Relaxed structures from a DFT study of Zn(Me-amd) adsorbed on Rh(111)

They can include metastable forms and reference structures, such as a clean host or a free molecule. Learned potentials proposed many of the starting structures, and made any amorphous part.

A slab (C4H9N2Rh64Zn), relaxed in rev-vdW-DF2 with the first 32 atoms held:
80
Lattice="10.7803 0 0 -5.3901 9.336 0 0 0 25" pbc="T T F"
Rh 0 1.556 6
Rh 2.695 1.556 6
Rh 5.39 1.556 6
Rh 8.085 1.556 6
Rh -1.347 3.89 6
Rh 1.347 3.89 6
Rh 4.043 3.89 6
Rh 6.738 3.89 6
Rh -2.695 6.224 6
Rh 0 6.224 6
Rh 2.695 6.224 6
Rh 5.39 6.224 6
Rh -4.043 8.558 6
Rh -1.348 8.558 6
Rh 1.348 8.558 6
Rh 4.043 8.558 6
Rh 1.347 0.778 8.2
Rh 4.043 0.778 8.2
Rh 6.738 0.778 8.2
Rh 9.433 0.778 8.2
Rh 0 3.112 8.2
Rh 2.695 3.112 8.2
Rh 5.39 3.112 8.2
Rh 8.085 3.112 8.2
Rh -1.347 5.446 8.2
Rh 1.347 5.446 8.2
Rh 4.043 5.446 8.2
Rh 6.738 5.446 8.2
Rh -2.695 7.78 8.2
Rh 0 7.78 8.2
Rh 2.695 7.78 8.2
Rh 5.39 7.78 8.2
Rh 0 0.003 10.357
Rh 2.69 0.007 10.388
Rh 5.361 0.001 10.39
Rh 8.073 0.004 10.362
Rh 1.362 2.326 10.39
Rh 4.032 2.33 10.402
Rh 6.728 2.337 10.357
Rh 9.43 2.337 10.36
Rh -0.005 4.671 10.362
Rh 2.693 4.662 10.363
Rh 5.386 4.667 10.361
Rh 8.072 4.669 10.37
Rh -1.357 7.026 10.389
Rh 1.338 7.008 10.364
Rh 4.035 7.004 10.362
Rh 6.733 7.006 10.361
Rh 5.462 1.522 12.522
Rh -0.03 1.56 12.523
Rh 8.092 1.566 12.528
Rh -1.359 3.895 12.53
Rh 1.322 3.912 12.523
Rh 6.735 3.899 12.55
Rh 4.017 3.965 12.536
Rh -2.716 6.216 12.52
Rh -0.006 6.22 12.521
Rh 2.683 6.239 12.53
Rh 5.379 6.232 12.535
Rh -4.085 8.547 12.515
Rh 1.361 8.55 12.529
Rh 4.032 8.561 12.526
Rh 2.653 1.543 12.658
Rh -1.357 8.563 12.66
Zn 4.423 2.541 14.513
N -1.59 8.621 14.71
N 2.646 1.317 14.808
H -0.108 7.158 14.903
H 1.561 3.095 15.034
C 2.979 0.098 15.349
H 0.596 1.632 15.326
C -1.016 7.484 15.435
C 1.59 2.09 15.482
H -1.711 6.626 15.462
H -0.722 7.762 16.46
H 1.778 2.198 16.563
C -2.985 9.066 16.695
H -4.072 9.231 16.685
H -2.809 8.015 16.936
H 2.825 0.352 17.503

A slab (C4H9N2Rh64Zn), relaxed in rev-vdW-DF2 with the first 32 atoms held:
80
Lattice="10.7803 0 0 -5.3901 9.336 0 0 0 25" pbc="T T F"
Rh 0 1.556 6
Rh 2.695 1.556 6
Rh 5.39 1.556 6
Rh 8.085 1.556 6
Rh -1.347 3.89 6
Rh 1.347 3.89 6
Rh 4.043 3.89 6
Rh 6.738 3.89 6
Rh -2.695 6.224 6
Rh 0 6.224 6
Rh 2.695 6.224 6
Rh 5.39 6.224 6
Rh -4.043 8.558 6
Rh -1.348 8.558 6
Rh 1.348 8.558 6
Rh 4.043 8.558 6
Rh 1.347 0.778 8.2
Rh 4.043 0.778 8.2
Rh 6.738 0.778 8.2
Rh 9.433 0.778 8.2
Rh 0 3.112 8.2
Rh 2.695 3.112 8.2
Rh 5.39 3.112 8.2
Rh 8.085 3.112 8.2
Rh -1.347 5.446 8.2
Rh 1.347 5.446 8.2
Rh 4.043 5.446 8.2
Rh 6.738 5.446 8.2
Rh -2.695 7.78 8.2
Rh 0 7.78 8.2
Rh 2.695 7.78 8.2
Rh 5.39 7.78 8.2
Rh 4.031 2.342 10.347
Rh 2.689 0.001 10.362
Rh 5.382 0.009 10.368
Rh 8.077 0.003 10.358
Rh 10.773 0.006 10.366
Rh 1.334 2.344 10.36
Rh 6.729 2.325 10.362
Rh 9.409 2.335 10.399
Rh 8.059 4.647 10.416
Rh -0.005 4.684 10.354
Rh 2.685 4.679 10.36
Rh 5.396 4.657 10.381
Rh -1.359 6.999 10.372
Rh 1.336 7.038 10.411
Rh 4.038 7.001 10.364
Rh 6.739 6.991 10.369
Rh 0.022 1.553 12.542
Rh 2.67 1.558 12.519
Rh -1.281 3.913 12.535
Rh 1.351 3.908 12.524
Rh 3.996 3.906 12.514
Rh 2.688 6.234 12.535
Rh 5.382 6.22 12.533
Rh 0.001 6.255 12.537
Rh -1.387 8.542 12.527
Rh 4.083 8.522 12.518
Rh -4.046 8.55 12.529
Rh 8.139 1.504 12.585
Rh 5.306 1.552 12.561
Rh -2.71 6.216 12.557
Rh 6.658 3.838 12.658
Rh 1.346 8.613 12.664
N 7.16 0.674 14.211
C 6.027 1.55 14.519
Zn 8.379 3.332 14.564
N 6.421 2.923 14.732
H 3.419 8.986 15.043
H 4.491 3.752 15.126
H -0.523 9.244 15.273
C 7.885 0.141 15.38
C 5.047 0.964 15.521
H 4.082 1.484 15.491
C 5.516 3.742 15.547
H 5.884 4.776 15.55
H 1.877 8.741 15.92
H 8.153 0.964 16.072
H 5.445 1.023 16.552
H 5.468 3.37 16.585

A slab (C4H9N2Rh64Zn), relaxed in rev-vdW-DF2 with the first 32 atoms held:
80
Lattice="10.7803 0 0 -5.3901 9.336 0 0 0 25" pbc="T T F"
Rh 0 1.556 6
Rh 2.695 1.556 6
Rh 5.39 1.556 6
Rh 8.085 1.556 6
Rh -1.347 3.89 6
Rh 1.347 3.89 6
Rh 4.043 3.89 6
Rh 6.738 3.89 6
Rh -2.695 6.224 6
Rh 0 6.224 6
Rh 2.695 6.224 6
Rh 5.39 6.224 6
Rh -4.043 8.558 6
Rh -1.348 8.558 6
Rh 1.348 8.558 6
Rh 4.043 8.558 6
Rh 1.347 0.778 8.2
Rh 4.043 0.778 8.2
Rh 6.738 0.778 8.2
Rh 9.433 0.778 8.2
Rh 0 3.112 8.2
Rh 2.695 3.112 8.2
Rh 5.39 3.112 8.2
Rh 8.085 3.112 8.2
Rh -1.347 5.446 8.2
Rh 1.347 5.446 8.2
Rh 4.043 5.446 8.2
Rh 6.738 5.446 8.2
Rh -2.695 7.78 8.2
Rh 0 7.78 8.2
Rh 2.695 7.78 8.2
Rh 5.39 7.78 8.2
Rh 2.69 0.005 10.362
Rh 5.389 0.004 10.361
Rh 8.077 0.007 10.357
Rh 10.771 0.008 10.362
Rh 1.338 2.339 10.364
Rh 4.046 2.339 10.363
Rh 6.736 2.346 10.402
Rh -1.363 2.359 10.39
Rh -0.026 4.664 10.39
Rh 2.69 4.67 10.362
Rh 5.404 4.66 10.39
Rh 8.077 4.669 10.388
Rh -1.354 7.004 10.361
Rh 1.34 7.013 10.37
Rh 4.039 7.003 10.36
Rh 6.734 7.001 10.357
Rh 0.013 1.548 12.529
Rh 5.313 1.541 12.536
Rh 8.15 1.511 12.523
Rh 2.676 1.559 12.53
Rh 1.348 3.897 12.521
Rh 4.011 3.901 12.523
Rh -0.004 6.246 12.52
Rh 2.685 6.232 12.53
Rh 5.372 6.249 12.523
Rh -2.707 6.266 12.515
Rh 4.037 8.547 12.528
Rh -4.051 8.566 12.526
Rh -1.361 8.564 12.535
Rh 1.338 8.556 12.55
Rh -1.357 3.896 12.659
Rh 6.728 3.933 12.658
Zn 6.747 1.901 14.514
N -1.523 4.064 14.71
N 6.92 4.052 14.806
H 0.482 3.502 14.9
H 4.838 4.11 15.029
H 5.628 5.673 15.33
C -0.251 4.126 15.435
C 8.143 4.366 15.351
C 5.724 4.581 15.481
H 0.148 5.156 15.466
H -0.346 3.729 16.458
H 5.721 4.359 16.561
C -2.606 5.035 16.702
H -3.285 5.899 16.697
H -1.606 5.398 16.951
H 7.837 4.357 17.503

A slab (C4H9N2Rh64Zn), relaxed in rev-vdW-DF2 with the first 32 atoms held:
80
Lattice="10.7803 0 0 -5.3901 9.336 0 0 0 25" pbc="T T F"
Rh 0 1.556 6
Rh 2.695 1.556 6
Rh 5.39 1.556 6
Rh 8.085 1.556 6
Rh -1.347 3.89 6
Rh 1.347 3.89 6
Rh 4.043 3.89 6
Rh 6.738 3.89 6
Rh -2.695 6.224 6
Rh 0 6.224 6
Rh 2.695 6.224 6
Rh 5.39 6.224 6
Rh -4.043 8.558 6
Rh -1.348 8.558 6
Rh 1.348 8.558 6
Rh 4.043 8.558 6
Rh 1.347 0.778 8.2
Rh 4.043 0.778 8.2
Rh 6.738 0.778 8.2
Rh 9.433 0.778 8.2
Rh 0 3.112 8.2
Rh 2.695 3.112 8.2
Rh 5.39 3.112 8.2
Rh 8.085 3.112 8.2
Rh -1.347 5.446 8.2
Rh 1.347 5.446 8.2
Rh 4.043 5.446 8.2
Rh 6.738 5.446 8.2
Rh -2.695 7.78 8.2
Rh 0 7.78 8.2
Rh 2.695 7.78 8.2
Rh 5.39 7.78 8.2
Rh 2.693 0.017 10.377
Rh 5.387 0.021 10.389
Rh 8.077 0.004 10.366
Rh 1.352 2.336 10.356
Rh 4.03 2.336 10.365
Rh 6.722 2.331 10.371
Rh 9.426 2.339 10.366
Rh 0.012 4.67 10.36
Rh 2.71 4.666 10.401
Rh 5.378 4.668 10.37
Rh 8.078 4.671 10.354
Rh -1.34 7.012 10.369
Rh 1.348 7.006 10.379
Rh 4.036 7 10.369
Rh 6.729 7.005 10.367
Rh 5.384 9.335 10.364
Rh -0.029 1.546 12.526
Rh 8.086 1.56 12.532
Rh -1.364 3.901 12.527
Rh 1.277 3.865 12.505
Rh 6.778 3.921 12.504
Rh -2.7 6.233 12.53
Rh -0.018 6.231 12.543
Rh 5.395 6.246 12.539
Rh -1.356 8.543 12.524
Rh -4.058 8.555 12.53
Rh 1.334 8.579 12.542
Rh 4.029 8.565 12.534
Rh 2.636 1.539 12.643
Rh 5.353 1.563 12.633
Rh 4.096 3.866 12.62
Rh 2.692 6.272 12.578
N 4.547 2.614 14.238
Zn 2.543 4.766 14.507
C 3.302 2.013 14.706
H 6.293 3.612 14.911
H 4.26 0.102 15.03
N 2.406 2.932 15.215
C 5.456 3.028 15.327
H 0.699 1.674 15.373
H 2.538 0.127 15.485
C 3.465 0.715 15.483
H 5.869 2.141 15.836
C 1.249 2.442 15.95
H 0.559 3.275 16.136
H 4.91 3.652 16.056
H 3.739 0.936 16.533
H 1.54 2.004 16.922

A slab (C4H9N2Rh64Zn), relaxed in rev-vdW-DF2 with the first 32 atoms held:
80
Lattice="10.7803 0 0 -5.3901 9.336 0 0 0 25" pbc="T T F"
Rh 0 1.556 6
Rh 2.695 1.556 6
Rh 5.39 1.556 6
Rh 8.085 1.556 6
Rh -1.347 3.89 6
Rh 1.347 3.89 6
Rh 4.043 3.89 6
Rh 6.738 3.89 6
Rh -2.695 6.224 6
Rh 0 6.224 6
Rh 2.695 6.224 6
Rh 5.39 6.224 6
Rh -4.043 8.558 6
Rh -1.348 8.558 6
Rh 1.348 8.558 6
Rh 4.043 8.558 6
Rh 1.347 0.778 8.2
Rh 4.043 0.778 8.2
Rh 6.738 0.778 8.2
Rh 9.433 0.778 8.2
Rh 0 3.112 8.2
Rh 2.695 3.112 8.2
Rh 5.39 3.112 8.2
Rh 8.085 3.112 8.2
Rh -1.347 5.446 8.2
Rh 1.347 5.446 8.2
Rh 4.043 5.446 8.2
Rh 6.738 5.446 8.2
Rh -2.695 7.78 8.2
Rh 0 7.78 8.2
Rh 2.695 7.78 8.2
Rh 5.39 7.78 8.2
Rh 8.082 4.669 10.346
Rh 0 0.015 10.372
Rh 2.689 0.015 10.371
Rh 5.382 0.005 10.363
Rh 8.082 0.011 10.368
Rh -1.327 2.333 10.404
Rh 1.348 2.333 10.381
Rh 4.026 2.332 10.371
Rh 6.738 2.334 10.368
Rh 0.011 4.65 10.405
Rh 2.682 4.66 10.372
Rh 5.386 4.664 10.359
Rh -4.041 7.007 10.359
Rh -1.348 7.001 10.368
Rh 1.336 6.999 10.368
Rh 4.037 7.005 10.358
Rh 5.382 1.553 12.532
Rh 8.059 1.555 12.546
Rh -1.41 3.926 12.542
Rh 4.072 3.905 12.51
Rh 6.727 3.899 12.526
Rh -2.708 6.229 12.526
Rh -0.012 6.246 12.546
Rh 2.696 6.247 12.519
Rh 5.384 6.228 12.525
Rh -4.041 8.524 12.51
Rh 4.023 8.545 12.519
Rh -1.349 8.566 12.532
Rh 1.337 8.564 12.532
Rh 0.004 1.5 12.625
Rh 1.398 3.913 12.626
Rh 2.686 1.56 12.687
N 0.563 1.458 14.649
N 1.714 3.447 14.65
C 1.896 2.014 14.671
Zn -0.393 3.34 14.654
H 3.712 4.151 14.978
H -4.45 8.709 14.974
H 2.396 5.327 15.245
H 4.658 9.27 15.246
C 0.324 0.213 15.366
C 2.676 4.272 15.367
H 2.977 0.363 15.554
H 3.866 1.895 15.552
C 2.872 1.448 15.681
H 0.546 0.332 16.442
H 2.681 4.022 16.444
H 2.523 1.652 16.713
